Relaxed structures from a DFT study of N2H4 adsorbed on Pt(111)

They can include metastable forms and reference structures, such as a clean host or a free molecule. Learned potentials proposed many of the starting structures, and made any amorphous part.

A slab (H4N2Pt76), relaxed in rev-vdW-DF2 with the first 38 atoms held:
82
Lattice="12.1874 0 0 -6.0937 10.5546 0 0 0 22.5" pbc="T T F"
Pt 0 0 6
Pt 4.811 0.555 6
Pt 9.622 1.111 6
Pt 2.245 1.667 6
Pt 7.056 2.222 6
Pt -0.321 2.777 6
Pt 4.49 3.333 6
Pt 9.301 3.889 6
Pt 1.924 4.444 6
Pt 6.735 5 6
Pt -0.641 5.555 6
Pt 4.169 6.111 6
Pt -3.207 6.666 6
Pt 1.604 7.222 6
Pt 6.414 7.777 6
Pt -0.962 8.333 6
Pt 3.849 8.888 6
Pt -3.528 9.444 6
Pt 1.283 9.999 6
Pt 3.207 0.37 8.283
Pt 8.018 0.926 8.283
Pt 0.641 1.481 8.283
Pt 5.452 2.037 8.283
Pt 10.263 2.592 8.283
Pt 2.886 3.148 8.283
Pt 7.697 3.703 8.283
Pt 0.321 4.259 8.283
Pt 5.132 4.814 8.283
Pt -2.245 5.37 8.283
Pt 2.566 5.925 8.283
Pt 7.377 6.481 8.283
Pt 0 7.036 8.283
Pt 4.811 7.592 8.283
Pt -2.566 8.147 8.283
Pt 2.245 8.703 8.283
Pt -5.132 9.258 8.283
Pt -0.321 9.814 8.283
Pt 4.49 10.369 8.283
Pt 1.605 0.182 10.536
Pt 6.417 0.737 10.543
Pt 11.228 1.295 10.543
Pt 3.851 1.85 10.542
Pt 8.663 2.407 10.537
Pt 1.284 2.962 10.542
Pt 6.1 3.515 10.536
Pt -1.28 4.073 10.544
Pt 3.532 4.628 10.542
Pt 0.965 5.742 10.534
Pt 5.779 6.294 10.545
Pt 3.213 7.405 10.542
Pt 0.646 8.513 10.535
Pt 5.459 9.071 10.536
Pt -1.922 9.628 10.544
Pt 2.892 10.183 10.54
Pt 8.348 5.194 10.572
Pt -1.616 6.849 10.579
Pt -4.157 7.951 10.576
Pt 0.009 0.01 12.837
Pt 4.823 0.57 12.841
Pt 9.631 1.114 12.837
Pt 2.254 1.681 12.836
Pt 7.066 2.228 12.836
Pt -0.309 2.782 12.841
Pt 4.496 3.342 12.834
Pt 9.316 3.869 12.837
Pt 1.939 4.451 12.836
Pt 6.725 4.991 12.832
Pt -0.607 5.547 12.832
Pt 4.175 6.12 12.84
Pt 1.614 7.23 12.836
Pt 6.399 7.795 12.836
Pt -0.933 8.364 12.83
Pt 3.855 8.899 12.836
Pt -3.52 9.483 12.836
Pt 1.299 10.008 12.837
Pt -3.2 6.676 12.938
N -3.244 6.663 15.043
H 8.503 5.779 15.325
H -3.876 7.423 15.328
H -1.4 6.052 15.462
H -1.587 7.676 15.468
N -2.026 6.802 15.795

A slab (H4N2Pt76), relaxed in rev-vdW-DF2 with the first 38 atoms held:
82
Lattice="12.1874 0 0 -6.0937 10.5546 0 0 0 22.5" pbc="T T F"
Pt 0 0 6
Pt 4.811 0.555 6
Pt 9.622 1.111 6
Pt 2.245 1.667 6
Pt 7.056 2.222 6
Pt -0.321 2.777 6
Pt 4.49 3.333 6
Pt 9.301 3.889 6
Pt 1.924 4.444 6
Pt 6.735 5 6
Pt -0.641 5.555 6
Pt 4.169 6.111 6
Pt -3.207 6.666 6
Pt 1.604 7.222 6
Pt 6.414 7.777 6
Pt -0.962 8.333 6
Pt 3.849 8.888 6
Pt -3.528 9.444 6
Pt 1.283 9.999 6
Pt 3.207 0.37 8.283
Pt 8.018 0.926 8.283
Pt 0.641 1.481 8.283
Pt 5.452 2.037 8.283
Pt 10.263 2.592 8.283
Pt 2.886 3.148 8.283
Pt 7.697 3.703 8.283
Pt 0.321 4.259 8.283
Pt 5.132 4.814 8.283
Pt -2.245 5.37 8.283
Pt 2.566 5.925 8.283
Pt 7.377 6.481 8.283
Pt 0 7.036 8.283
Pt 4.811 7.592 8.283
Pt -2.566 8.147 8.283
Pt 2.245 8.703 8.283
Pt -5.132 9.258 8.283
Pt -0.321 9.814 8.283
Pt 4.49 10.369 8.283
Pt 1.609 0.183 10.545
Pt 11.231 1.294 10.542
Pt 8.664 2.403 10.535
Pt 1.29 2.961 10.536
Pt 6.096 3.517 10.544
Pt -1.278 4.072 10.541
Pt 3.529 4.626 10.536
Pt 8.342 5.181 10.544
Pt 0.965 5.739 10.543
Pt 5.776 6.294 10.543
Pt -1.6 6.851 10.537
Pt 3.209 7.406 10.542
Pt -4.163 7.959 10.536
Pt 0.644 8.517 10.544
Pt 5.457 9.072 10.542
Pt 2.89 10.186 10.534
Pt 6.402 0.738 10.58
Pt 3.861 1.841 10.575
Pt -1.915 9.637 10.572
Pt 0.006 0.009 12.84
Pt 9.632 1.119 12.836
Pt 2.229 1.685 12.835
Pt 7.086 2.253 12.83
Pt -0.314 2.788 12.836
Pt 4.498 3.371 12.836
Pt 9.317 3.897 12.837
Pt 1.933 4.453 12.837
Pt 6.746 5.013 12.842
Pt -0.633 5.557 12.837
Pt 4.178 6.124 12.836
Pt -3.198 6.672 12.836
Pt 1.615 7.225 12.841
Pt 6.421 7.786 12.834
Pt -0.947 8.313 12.836
Pt 3.863 8.894 12.836
Pt -3.537 9.435 12.833
Pt 1.318 9.991 12.832
Pt 4.817 0.565 12.937
N 4.776 0.556 15.042
H 4.137 1.309 15.327
H -1.749 10.222 15.326
H 6.423 1.588 15.457
H 0.534 10.52 15.456
N 5.995 0.71 15.789

A slab (H4N2Pt76), relaxed in rev-vdW-DF2 with the first 38 atoms held:
82
Lattice="12.1874 0 0 -6.0937 10.5546 0 0 0 22.5" pbc="T T F"
Pt 0 0 6
Pt 4.811 0.555 6
Pt 9.622 1.111 6
Pt 2.245 1.667 6
Pt 7.056 2.222 6
Pt -0.321 2.777 6
Pt 4.49 3.333 6
Pt 9.301 3.889 6
Pt 1.924 4.444 6
Pt 6.735 5 6
Pt -0.641 5.555 6
Pt 4.169 6.111 6
Pt -3.207 6.666 6
Pt 1.604 7.222 6
Pt 6.414 7.777 6
Pt -0.962 8.333 6
Pt 3.849 8.888 6
Pt -3.528 9.444 6
Pt 1.283 9.999 6
Pt 3.207 0.37 8.283
Pt 8.018 0.926 8.283
Pt 0.641 1.481 8.283
Pt 5.452 2.037 8.283
Pt 10.263 2.592 8.283
Pt 2.886 3.148 8.283
Pt 7.697 3.703 8.283
Pt 0.321 4.259 8.283
Pt 5.132 4.814 8.283
Pt -2.245 5.37 8.283
Pt 2.566 5.925 8.283
Pt 7.377 6.481 8.283
Pt 0 7.036 8.283
Pt 4.811 7.592 8.283
Pt -2.566 8.147 8.283
Pt 2.245 8.703 8.283
Pt -5.132 9.258 8.283
Pt -0.321 9.814 8.283
Pt 4.49 10.369 8.283
Pt 1.609 0.186 10.54
Pt 6.413 0.752 10.543
Pt 11.226 1.286 10.519
Pt 3.852 1.859 10.546
Pt 8.664 2.412 10.537
Pt 6.093 3.529 10.539
Pt 8.347 5.191 10.548
Pt 0.968 5.75 10.547
Pt 5.781 6.295 10.537
Pt 3.221 7.411 10.534
Pt -4.152 7.96 10.539
Pt 0.635 8.534 10.533
Pt 5.462 9.072 10.54
Pt -1.924 9.631 10.539
Pt 2.886 10.187 10.543
Pt 1.292 2.971 10.556
Pt -1.274 4.077 10.555
Pt 3.505 4.631 10.592
Pt -1.577 6.83 10.602
Pt 0.013 0.011 12.838
Pt 4.822 0.589 12.844
Pt 9.628 1.135 12.835
Pt 2.265 1.664 12.839
Pt 7.07 2.25 12.838
Pt -0.323 2.733 12.794
Pt 9.299 3.904 12.834
Pt 6.749 5.026 12.846
Pt 4.209 6.16 12.843
Pt 1.641 7.316 12.797
Pt 6.431 7.805 12.838
Pt 3.875 8.923 12.839
Pt -3.514 9.464 12.844
Pt 1.299 10.046 12.843
Pt 4.536 3.345 12.854
Pt 1.975 4.468 12.88
Pt -0.658 5.64 12.888
Pt -3.227 6.708 12.861
Pt -0.951 8.408 12.854
N 1.345 4.807 14.923
N -0.083 5.138 14.914
H -0.61 4.273 15.108
H 1.865 5.649 15.205
H 1.536 4.027 15.565
H -0.297 5.863 15.611
